Relaxed point defects in ZnAl2O4 (Fd-3m)

Each is one defect in a periodic cell, named by the atoms that it adds and removes. Nearby atoms may have rearranged, and its site needn't be the most stable one. Unless it was free, the lattice is the bulk crystal's, which may come from another functional.

One interstitial H atom (Al8HO16Zn4, net moment 1 μB), relaxed in r2SCAN with the lattice free:
29
Lattice="4.061 -4.061 0 4.049 4.049 -0.0121 -0.0121 -0.0121 8.1092" pbc="T T T"
O 5.907 0.105 0.109
O 4.137 1.875 0.109
Zn 5.046 -3.047 1.014
O 4.139 0.107 1.915
O 5.934 1.902 1.897
Al 6.043 -0.011 2.023
Al 4.02 2.012 2.023
O 6.166 -1.927 2.129
O 7.959 -0.134 2.166
Zn 3.012 -1.02 3.041
O 6.16 -0.135 3.928
O 3.896 2.128 3.928
Al 6.05 -2.042 4.046
Al 8.075 -0.018 4.04
O 4.143 -2.152 4.163
O 1.88 0.112 4.163
Zn 5.028 0.996 5.05
O 4.142 -3.951 5.926
O 5.935 -2.158 5.962
Al 4.02 -2.035 6.069
Al 1.996 -0.012 6.069
O 2.106 -1.926 6.194
O 3.901 -0.131 6.176
Zn 7.055 -1.038 7.077
O 3.903 -1.899 7.982
O 2.133 -0.129 7.982
Al 4.014 -0.018 8.1
H 8.069 -0.024 8.094
Al 6.038 2.006 8.094
